Relaxed structures from a DFT study of the Σ75 (7-51)[11-2] symmetric tilt grain boundary in rock-salt TiN

They can include metastable forms and reference structures, such as a clean host or a free molecule. Learned potentials proposed many of the starting structures, and made any amorphous part.

One form of the boundary (50 N and 50 Ti atoms), relaxed in r2SCAN:
100
Lattice="5.1833 0 0 -2.5917 7.4815 0 0 0 25.3945" pbc="T T T"
Ti 1.289 7.41 0.107
N 2.158 1.131 0.391
Ti 0.418 2.332 0.623
N 3.88 3.518 0.878
Ti 2.171 4.723 1.105
N 0.407 5.888 1.33
Ti -1.296 7.144 1.605
N 4.742 0.842 1.847
Ti 3.013 2.029 2.132
N 1.293 3.214 2.373
Ti -0.437 4.354 2.626
N 3.013 5.59 2.785
Ti 1.267 6.791 2.987
N 2.156 0.568 3.35
Ti 0.411 1.736 3.712
N 3.9 2.918 3.931
Ti 2.182 4.11 4.105
N 0.421 5.299 4.254
Ti -1.336 6.508 4.367
N 4.708 0.225 4.566
Ti 2.971 1.468 4.991
N 1.349 2.665 5.536
Ti -0.337 3.912 5.701
N 3.059 5.116 5.743
Ti 1.384 6.285 5.787
N 4.816 0.05 7.03
N 0.463 5.185 7.234
Ti -1.279 6.426 7.193
Ti 2.246 3.945 7.3
N 3.944 2.81 7.559
Ti 0.363 1.529 7.977
N 2.134 0.383 8.267
Ti 1.252 6.693 8.524
N 3.039 5.419 8.698
Ti -0.37 4.241 8.864
N 1.325 3.08 9.086
Ti 2.984 1.875 9.331
N 4.759 0.707 9.676
Ti -1.293 6.944 9.995
N 0.436 5.743 10.187
Ti 2.185 4.541 10.368
N 3.902 3.368 10.61
Ti 0.445 2.205 10.866
N 2.169 0.988 11.114
Ti 1.313 7.277 11.379
N 3.017 6.037 11.642
Ti -0.416 4.865 11.871
N 1.308 3.666 12.099
Ti 3.022 2.456 12.34
N -0.419 1.274 12.585
Ti 1.303 0.071 12.804
N 0.434 6.35 13.088
Ti 2.174 5.15 13.321
N -1.288 3.964 13.575
Ti 0.42 2.758 13.803
N 2.185 1.593 14.027
Ti 3.887 0.337 14.302
N -2.15 6.639 14.545
Ti -0.421 5.452 14.829
N 1.298 4.268 15.07
Ti 3.028 3.128 15.323
N -0.421 1.891 15.482
Ti 1.325 0.691 15.685
N 0.435 6.914 16.047
Ti 2.181 5.745 16.409
N -1.308 4.563 16.629
Ti 0.41 3.371 16.802
N 2.17 2.183 16.951
Ti 3.928 0.973 17.064
N -2.117 7.256 17.264
Ti -0.379 6.013 17.688
N 1.243 4.817 18.234
N -0.467 2.365 18.44
Ti 2.928 3.57 18.399
Ti 1.208 1.197 18.484
N -2.225 7.431 19.727
Ti 3.871 1.056 19.89
N 2.128 2.297 19.931
Ti 0.346 3.537 19.997
N -1.352 4.672 20.256
Ti 2.229 5.952 20.675
N 0.458 7.099 20.964
Ti 1.34 0.788 21.221
N -0.447 2.063 21.395
Ti 2.962 3.241 21.561
N 1.267 4.401 21.783
Ti -0.392 5.607 22.028
N -2.167 6.774 22.373
Ti 3.884 0.538 22.693
N 2.156 1.738 22.884
Ti 0.407 2.94 23.066
N -1.31 4.113 23.308
Ti 2.146 5.277 23.563
N 0.422 6.493 23.811
Ti 1.279 0.204 24.076
N -0.426 1.445 24.339
Ti 3.008 2.617 24.568
N 1.284 3.815 24.797
Ti -0.43 5.026 25.037
N 3.011 6.208 25.282

One form of the boundary (50 N and 50 Ti atoms), relaxed in r2SCAN:
100
Lattice="5.1833 0 0 -2.5917 7.4815 0 0 0 25.2544" pbc="T T T"
N 0.878 5.112 0.195
Ti -0.874 6.276 0.426
N 0 0 0.655
Ti 3.465 1.206 0.883
N 1.714 2.37 1.115
Ti 0.009 3.605 1.368
N 3.459 4.8 1.641
Ti 1.728 6.016 1.89
N 0.005 7.182 2.147
Ti 0.887 0.89 2.377
N 4.303 2.07 2.573
Ti 2.583 3.296 2.782
N 0.871 4.522 3.09
Ti -0.899 5.674 3.416
N 2.612 6.888 3.648
Ti 3.48 0.555 3.889
N 1.732 1.773 4.042
Ti -0.037 3.008 4.215
N 3.439 4.214 4.52
Ti 1.697 5.371 4.851
N 0.04 6.581 5.28
Ti 0.916 0.282 5.405
N 4.335 1.52 5.484
Ti 2.601 2.755 5.558
N 0.847 3.921 5.769
Ti 3.554 0.216 6.968
N 1.784 1.402 6.968
Ti 0.108 2.545 6.968
Ti -0.558 5.38 6.968
N 2.763 6.419 6.968
N 0.847 3.921 8.168
Ti 2.601 2.755 8.379
Ti 0.916 0.282 8.531
N 4.335 1.52 8.452
N 0.04 6.581 8.656
Ti 1.697 5.371 9.086
N 3.439 4.214 9.417
Ti -0.037 3.008 9.721
N 1.732 1.773 9.894
Ti 3.48 0.555 10.047
N 2.612 6.888 10.289
Ti -0.899 5.674 10.521
N 0.871 4.522 10.847
Ti 2.583 3.296 11.154
N 4.303 2.07 11.364
Ti 0.887 0.89 11.559
N 0.005 7.182 11.79
Ti 1.728 6.016 12.047
N 3.459 4.8 12.296
Ti 0.009 3.605 12.569
N 1.714 2.37 12.822
Ti 3.465 1.206 13.053
N 0 0 13.282
Ti -0.874 6.276 13.51
N 0.878 5.112 13.742
Ti 2.583 3.877 13.995
N -0.867 2.681 14.268
Ti 0.864 1.465 14.517
N 2.587 0.3 14.774
Ti 1.704 6.591 15.004
N -1.712 5.412 15.2
Ti 0.009 4.186 15.409
N 1.72 2.96 15.717
Ti 3.491 1.808 16.043
N -0.021 0.594 16.275
Ti -0.888 6.927 16.517
N 0.86 5.708 16.669
Ti 2.628 4.473 16.843
N -0.847 3.267 17.147
Ti 0.894 2.111 17.478
N 2.552 0.9 17.907
Ti 1.676 7.199 18.033
N -1.743 5.962 18.112
Ti -0.009 4.726 18.185
N 1.745 3.56 18.396
N -0.171 1.062 19.595
Ti 3.149 2.101 19.595
Ti 2.483 4.936 19.595
N 0.808 6.079 19.595
Ti -0.963 7.266 19.595
N 1.745 3.56 20.795
Ti -0.009 4.726 21.006
N -1.743 5.962 21.079
Ti 1.676 7.199 21.158
N 2.552 0.9 21.284
Ti 0.894 2.111 21.713
N -0.847 3.267 22.044
Ti 2.628 4.473 22.348
N 0.86 5.708 22.522
Ti -0.888 6.927 22.674
N -0.021 0.594 22.916
Ti 3.491 1.808 23.148
N 1.72 2.96 23.474
Ti 0.009 4.186 23.782
N -1.712 5.412 23.991
Ti 1.704 6.591 24.187
N 2.587 0.3 24.417
Ti 0.864 1.465 24.674
N -0.867 2.681 24.923
Ti 2.583 3.877 25.196

One form of the boundary (50 N and 50 Ti atoms), relaxed in r2SCAN:
100
Lattice="5.1833 0 0 -2.5917 7.4815 0 0 0 25.4568" pbc="T T T"
N -1.355 7.469 0.089
Ti 4.695 1.192 0.33
N 2.977 2.398 0.579
Ti 1.245 3.597 0.815
N -0.494 4.765 1.038
Ti 2.972 5.985 1.312
N 1.23 7.169 1.545
Ti 2.103 0.924 1.766
N 0.385 2.099 2.062
Ti 3.842 3.256 2.338
N 2.122 4.471 2.53
Ti 0.365 5.611 2.748
N -1.38 6.864 2.957
Ti 4.65 0.589 3.349
N 2.998 1.823 3.578
Ti 1.295 3.002 3.85
N -0.459 4.167 4.043
Ti 2.984 5.424 4.256
N 1.22 6.559 4.348
Ti 2.016 0.305 4.489
N 0.408 1.545 4.957
Ti 3.99 2.767 5.331
N 2.203 3.89 5.664
Ti 0.531 5.141 5.677
N -1.232 6.322 5.738
Ti 3.079 5.198 7.143
N 1.347 6.352 7.122
Ti -0.264 7.45 7.057
N -0.356 3.904 7.237
Ti 1.4 2.808 7.471
N 3.114 1.541 7.887
Ti 4.756 0.304 8.3
N -1.254 6.579 8.509
Ti 0.476 5.32 8.698
N 2.221 4.174 8.828
Ti 3.919 2.961 9.043
N 0.501 1.842 9.338
Ti 2.182 0.631 9.723
N 1.357 6.887 9.911
Ti 3.098 5.675 10.131
N -0.383 4.475 10.375
Ti 1.334 3.293 10.545
N 3.087 2.128 10.837
Ti 4.82 0.933 11.123
N -1.252 7.17 11.367
Ti 0.509 6.007 11.616
N 2.207 4.786 11.832
Ti -1.243 3.602 12.071
N 0.493 2.41 12.32
Ti 2.214 1.201 12.537
N 3.947 0.012 12.817
Ti -2.104 6.289 13.058
N -0.385 5.084 13.307
Ti 1.346 3.885 13.543
N 3.085 2.716 13.767
Ti -0.38 1.496 14.04
N 1.362 0.312 14.273
Ti 0.488 6.558 14.494
N 2.207 5.382 14.79
Ti -1.25 4.226 15.066
N 0.47 3.01 15.259
Ti 2.226 1.871 15.477
N 3.972 0.617 15.685
Ti -2.058 6.893 16.077
N -0.407 5.658 16.306
Ti 1.297 4.479 16.579
N 3.051 3.314 16.771
Ti -0.392 2.057 16.985
N 1.372 0.922 17.077
Ti 0.576 7.176 17.217
N 2.183 5.936 17.685
Ti -1.399 4.714 18.06
Ti 2.06 2.34 18.405
N 0.389 3.592 18.392
N 3.824 1.159 18.466
Ti 2.856 0.031 19.786
N 1.245 1.13 19.851
Ti -0.487 2.284 19.871
N 2.948 3.577 19.966
Ti 1.192 4.674 20.2
N -0.522 5.941 20.616
Ti -2.164 7.177 21.028
N 3.846 0.903 21.238
Ti 2.116 2.161 21.426
N 0.371 3.307 21.556
Ti -1.327 4.52 21.772
N 2.091 5.639 22.066
Ti 0.41 6.851 22.451
N 1.234 0.594 22.639
Ti -0.506 1.807 22.859
N 2.974 3.006 23.103
Ti 1.257 4.189 23.273
N -0.495 5.353 23.565
Ti -2.229 6.549 23.851
N 3.843 0.312 24.096
Ti 2.083 1.474 24.344
N 0.385 2.695 24.561
Ti 3.835 3.879 24.799
N 2.099 5.072 25.049
Ti 0.377 6.28 25.265

One form of the boundary (98 N and 98 Ti atoms), relaxed in r2SCAN:
196
Lattice="10.3667 0 0 -2.5917 7.4815 0 0 0 24.9638" pbc="T T T"
Ti -1.706 4.973 0.108
Ti 3.488 4.965 0.132
N 1.764 6.187 0.331
N 6.929 6.169 0.334
Ti 0.013 7.366 0.591
Ti 5.206 7.385 0.558
N 0.874 1.07 0.792
N 6.057 1.081 0.809
Ti 4.348 2.306 1.038
Ti 9.544 2.293 1.045
N 2.617 3.483 1.309
N 7.773 3.459 1.274
Ti 0.924 4.715 1.539
Ti 6.061 4.703 1.55
N -0.822 5.9 1.811
N 4.339 5.885 1.832
Ti 2.607 7.053 2.074
Ti 7.794 7.067 2.097
N 8.652 0.762 2.244
N 3.484 0.78 2.278
Ti 1.766 1.971 2.448
Ti 6.932 1.948 2.517
N 0.03 3.191 2.732
N 5.192 3.202 2.757
Ti 8.608 4.424 2.893
Ti 3.437 4.381 3.106
N 1.779 5.612 3.342
N 6.941 5.588 3.328
Ti 5.231 6.747 3.548
Ti 0.034 6.752 3.631
N 0.909 0.461 3.783
N 6.068 0.458 3.778
Ti 9.531 1.581 3.913
Ti 4.284 1.721 3.972
N 7.779 2.875 4.083
N 2.583 2.885 4.185
Ti 0.878 4.032 4.336
Ti 5.894 4.087 4.448
N -0.775 5.333 4.788
N 4.369 5.323 4.877
Ti 2.741 6.55 5.086
Ti 7.853 6.544 5.216
N 3.493 0.225 5.321
N 8.699 0.193 5.312
Ti 1.73 1.479 5.336
Ti 6.977 1.476 5.4
N 0.042 2.634 5.466
N 5.264 2.567 5.459
Ti 8.779 3.725 5.506
N 0.918 0.17 6.841
N 6.085 0.174 6.837
Ti 4.437 1.378 6.776
Ti 9.58 1.395 6.85
N 7.851 2.557 6.791
Ti 0.148 6.518 7.02
Ti 5.316 6.494 6.982
N 1.76 5.231 7.265
N 6.97 5.266 7.33
Ti 3.367 4.044 7.729
Ti 8.567 4.002 8.006
N -0.046 2.796 8.124
N 5.121 2.805 8.054
Ti 6.889 1.646 8.232
Ti 1.664 1.595 8.257
N 3.452 0.405 8.378
N 8.634 0.385 8.408
Ti 2.608 6.685 8.566
Ti 7.792 6.696 8.574
N -0.839 5.546 8.835
N 4.315 5.497 8.76
Ti 0.837 4.31 9.031
Ti 5.968 4.303 9.031
N 2.577 3.13 9.336
N 7.715 3.085 9.504
Ti 4.274 1.857 9.645
Ti 9.481 1.851 9.72
N 0.863 0.697 9.897
N 6.022 0.688 9.888
Ti 5.155 6.937 10.058
Ti 0 6.964 10.063
N 1.721 5.803 10.323
N 6.892 5.798 10.333
Ti 3.43 4.609 10.57
Ti 8.62 4.634 10.665
N 5.144 3.4 10.848
N -0.017 3.406 10.864
Ti 1.731 2.237 11.081
Ti 6.882 2.211 11.127
N 3.433 1.005 11.363
N 8.595 0.976 11.369
Ti 2.579 7.304 11.594
Ti 7.761 7.309 11.588
N -0.873 6.105 11.825
N 4.297 6.089 11.824
Ti 0.853 4.888 12.07
Ti 6.025 4.905 12.058
N 2.577 3.705 12.308
N 7.744 3.694 12.335
Ti 4.287 2.517 12.614
Ti 9.481 2.508 12.59
N 0.846 1.312 12.816
N 6.011 1.294 12.812
Ti 2.569 0.096 13.04
Ti 7.762 0.116 13.073
N 1.718 6.401 13.291
N 6.901 6.411 13.274
Ti -1.769 5.189 13.526
Ti 3.427 5.175 13.52
N 0.002 4.023 13.756
N 5.158 3.999 13.791
Ti 1.714 2.779 14.032
Ti 6.851 2.767 14.021
N 3.436 1.596 14.314
N 8.597 1.582 14.293
Ti -0.019 0.414 14.579
Ti 5.168 0.428 14.556
N -0.877 6.719 14.726
N 4.291 6.701 14.759
Ti 6.009 5.511 14.93
Ti 0.843 5.534 14.999
N 2.583 4.279 15.239
N 7.745 4.29 15.214
Ti -0.833 3.057 15.374
Ti 4.338 3.101 15.588
N 0.834 1.894 15.81
N 5.997 1.87 15.824
Ti 2.544 0.734 16.029
Ti 7.741 0.73 16.113
N 1.707 7.023 16.26
N 6.866 7.02 16.265
Ti -1.756 5.901 16.395
Ti 3.491 5.761 16.453
N -0.004 4.607 16.565
N 5.192 4.597 16.667
Ti 6.897 3.449 16.818
Ti 1.881 3.394 16.93
N 8.55 2.148 17.27
N 3.406 2.159 17.359
Ti 5.034 0.932 17.568
Ti -0.078 0.938 17.698
Ti 6.045 6.003 17.818
N -0.924 7.289 17.794
N 4.282 7.256 17.803
N 7.733 4.847 17.948
N 2.511 4.914 17.941
Ti 0.798 6.005 17.882
Ti -1.004 3.756 17.988
N -0.076 4.925 19.273
Ti -1.805 6.086 19.332
Ti 3.338 6.104 19.258
N 1.69 7.308 19.319
N 6.857 7.312 19.323
Ti 2.459 0.987 19.463
Ti 7.627 0.963 19.502
N 6.015 2.251 19.747
N 0.805 2.216 19.812
Ti 4.408 3.437 20.21
Ti -0.792 3.48 20.488
N 2.654 4.676 20.536
N 7.821 4.686 20.605
Ti 0.886 5.836 20.714
Ti 6.111 5.886 20.739
N -0.859 7.096 20.89
N 4.323 7.077 20.86
Ti 5.167 0.796 21.048
Ti -0.017 0.786 21.056
N 3.46 1.984 21.242
N 8.614 1.936 21.317
Ti 1.807 3.179 21.513
Ti 6.938 3.172 21.513
N 5.199 4.352 21.818
N 0.06 4.396 21.986
Ti 3.501 5.625 22.127
Ti -1.706 5.63 22.201
N 1.753 6.793 22.369
N 6.912 6.784 22.378
Ti 2.62 0.545 22.54
Ti 7.775 0.517 22.545
N 0.883 1.683 22.815
N 6.054 1.679 22.805
Ti -0.845 2.847 23.147
Ti 4.345 2.872 23.052
N 2.631 4.081 23.329
N 7.792 4.075 23.346
Ti 6.044 5.244 23.563
Ti 0.893 5.271 23.609
N 4.342 6.476 23.845
N -0.82 6.506 23.851
Ti 0.014 0.172 24.07
Ti 5.196 0.177 24.076
N 3.478 1.393 24.305
N 8.648 1.376 24.307
Ti 1.75 2.576 24.54
Ti 6.922 2.593 24.552
N 0.031 3.787 24.817
N 5.198 3.777 24.789

The cleaved cell (50 N and 50 Ti atoms, net moment 1.4 μB), relaxed in r2SCAN:
100
Lattice="5.1833 0 0 -2.5917 7.4815 0 0 0 38.3945" pbc="T T F"
N 5.044 0.06 7.003
N 0.489 5.215 7.427
Ti -1.143 6.475 7.352
Ti 2.166 4.001 7.832
N 3.853 2.812 7.933
Ti 0.233 1.583 8.114
N 2.193 0.348 8.405
Ti 1.406 6.711 8.412
N 3.053 5.469 8.813
Ti -0.405 4.271 9.005
N 1.304 3.077 9.295
Ti 2.981 1.824 9.531
N 4.754 0.702 9.798
Ti -1.28 6.922 10.114
N 0.456 5.772 10.333
Ti 2.171 4.592 10.578
N 3.891 3.383 10.808
Ti 0.454 2.229 10.984
N 2.16 0.987 11.289
Ti 1.312 7.294 11.515
N 3.029 6.063 11.802
Ti -0.422 4.864 12.068
N 1.308 3.677 12.269
Ti 3.023 2.474 12.526
N -0.423 1.278 12.738
Ti 1.316 0.081 12.954
N 0.438 6.36 13.243
Ti 2.171 5.169 13.476
N -1.288 3.976 13.74
Ti 0.416 2.748 13.965
N 2.187 1.595 14.187
Ti 3.881 0.334 14.471
N -2.148 6.649 14.701
Ti -0.42 5.459 14.983
N 1.298 4.275 15.227
Ti 3.033 3.134 15.468
N -0.421 1.894 15.643
Ti 1.327 0.708 15.848
N 0.436 6.917 16.212
Ti 2.182 5.747 16.578
N -1.306 4.568 16.79
Ti 0.405 3.377 16.976
N 2.171 2.192 17.115
Ti 3.935 0.98 17.223
N -2.112 7.259 17.425
Ti -0.374 6.022 17.835
N 1.243 4.822 18.39
N -0.467 2.368 18.605
Ti 2.93 3.572 18.555
Ti 1.204 1.198 18.651
N -2.227 7.439 19.893
Ti 3.871 1.061 20.051
N 2.129 2.302 20.094
Ti 0.343 3.536 20.163
N -1.355 4.675 20.42
Ti 2.231 5.962 20.852
N 0.46 7.103 21.129
Ti 1.345 0.79 21.391
N -0.448 2.072 21.559
Ti 2.959 3.248 21.725
N 1.267 4.406 21.946
Ti -0.393 5.608 22.185
N -2.168 6.778 22.538
Ti 3.89 0.554 22.858
N 2.153 1.741 23.046
Ti 0.412 2.954 23.241
N -1.309 4.122 23.476
Ti 2.149 5.286 23.73
N 0.425 6.502 23.987
Ti 1.271 0.197 24.232
N -0.427 1.446 24.507
Ti 3.001 2.609 24.722
N 1.287 3.826 24.966
Ti -0.439 5.023 25.208
N 3.014 6.217 25.451
Ti 1.298 7.417 25.7
N 2.152 1.131 25.948
Ti 0.413 2.336 26.162
N 3.881 3.525 26.434
Ti 2.173 4.738 26.642
N 0.416 5.905 26.903
Ti -1.292 7.15 27.177
N 4.729 0.826 27.417
Ti 3.008 2.051 27.681
N 1.284 3.215 27.893
Ti -0.411 4.396 28.157
N 3.03 5.615 28.369
Ti 1.249 6.761 28.616
N 2.14 0.543 28.887
Ti 0.353 1.639 29.227
N 3.877 2.905 29.419
Ti 2.143 4.075 29.671
N 0.434 5.311 29.883
Ti -1.352 6.472 30.019
N 4.7 0.194 30.386
Ti 2.885 1.446 30.457
N 1.274 2.619 30.78
Ti -0.421 3.887 30.915
N 3.083 5.066 31.289
Ti 1.506 6.17 31.391

The cleaved cell (50 N and 50 Ti atoms, net moment 1.8 μB), relaxed in r2SCAN:
100
Lattice="5.1833 0 0 -2.5917 7.4815 0 0 0 38.3945" pbc="T T F"
Ti 1.468 6.125 6.725
N 2.92 5.048 6.817
N 4.849 0.053 7.689
Ti -1.275 6.371 8.028
N 0.519 5.237 8.125
Ti 2.357 4.057 8.44
N 3.913 2.805 8.74
Ti 0.297 1.504 8.952
N 2.111 0.377 9.153
Ti 1.233 6.762 9.411
N 3.075 5.463 9.619
Ti -0.302 4.281 9.761
N 1.318 3.067 10.028
Ti 2.961 1.873 10.277
N 4.749 0.716 10.6
Ti -1.295 6.931 10.899
N 0.452 5.764 11.097
Ti 2.192 4.551 11.326
N 3.902 3.386 11.572
Ti 0.431 2.217 11.786
N 2.157 0.99 12.058
Ti 1.316 7.285 12.272
N 3.023 6.058 12.573
Ti -0.421 4.884 12.809
N 1.308 3.676 13.029
Ti 3.018 2.459 13.308
N -0.424 1.279 13.519
Ti 1.306 0.086 13.75
N 0.435 6.363 14.016
Ti 2.179 5.169 14.249
N -1.285 3.98 14.504
Ti 0.423 2.77 14.737
N 2.185 1.601 14.967
Ti 3.883 0.339 15.24
N -2.151 6.646 15.481
Ti -0.422 5.453 15.773
N 1.3 4.276 16.002
Ti 3.027 3.132 16.246
N -0.422 1.899 16.417
Ti 1.326 0.703 16.611
N 0.435 6.919 16.982
Ti 2.191 5.756 17.336
N -1.308 4.568 17.567
Ti 0.409 3.383 17.741
N 2.172 2.193 17.887
Ti 3.929 0.979 17.999
N -2.114 7.265 18.197
Ti -0.372 6.023 18.622
N 1.245 4.824 19.167
Ti 2.934 3.581 19.327
Ti 1.205 1.199 19.419
N -0.465 2.371 19.376
N -2.222 7.439 20.66
Ti 3.868 1.063 20.826
N 2.13 2.307 20.862
Ti 0.347 3.538 20.936
N -1.352 4.676 21.187
Ti 2.229 5.962 21.607
N 0.457 7.101 21.892
Ti 1.344 0.795 22.157
N -0.447 2.069 22.328
Ti 2.966 3.252 22.494
N 1.266 4.408 22.716
Ti -0.388 5.62 22.97
N -2.169 6.777 23.307
Ti 3.888 0.544 23.624
N 2.156 1.744 23.817
Ti 0.402 2.941 23.993
N -1.307 4.122 24.245
Ti 2.142 5.278 24.497
N 0.425 6.505 24.753
Ti 1.275 0.205 25.007
N -0.425 1.448 25.276
Ti 3.01 2.617 25.491
N 1.288 3.829 25.727
Ti -0.434 5.034 25.964
N 3.011 6.216 26.22
Ti 1.288 7.414 26.454
N 2.154 1.122 26.715
Ti 0.44 2.354 26.924
N 3.874 3.519 27.184
Ti 2.166 4.754 27.446
N 0.409 5.912 27.692
Ti -1.309 7.135 27.959
N 4.74 0.819 28.172
Ti 3.046 2.008 28.437
N 1.304 3.221 28.647
Ti -0.475 4.371 28.903
N 3.005 5.629 29.164
Ti 1.216 6.724 29.5
N 2.15 0.513 29.695
Ti 0.412 1.678 29.947
N 3.892 2.918 30.164
Ti 2.106 4.078 30.293
N 0.382 5.285 30.67
Ti -1.433 6.536 30.737
N 4.73 0.225 31.058
Ti 3.035 1.493 31.191
N 1.358 2.667 31.565
Ti -0.214 3.774 31.67
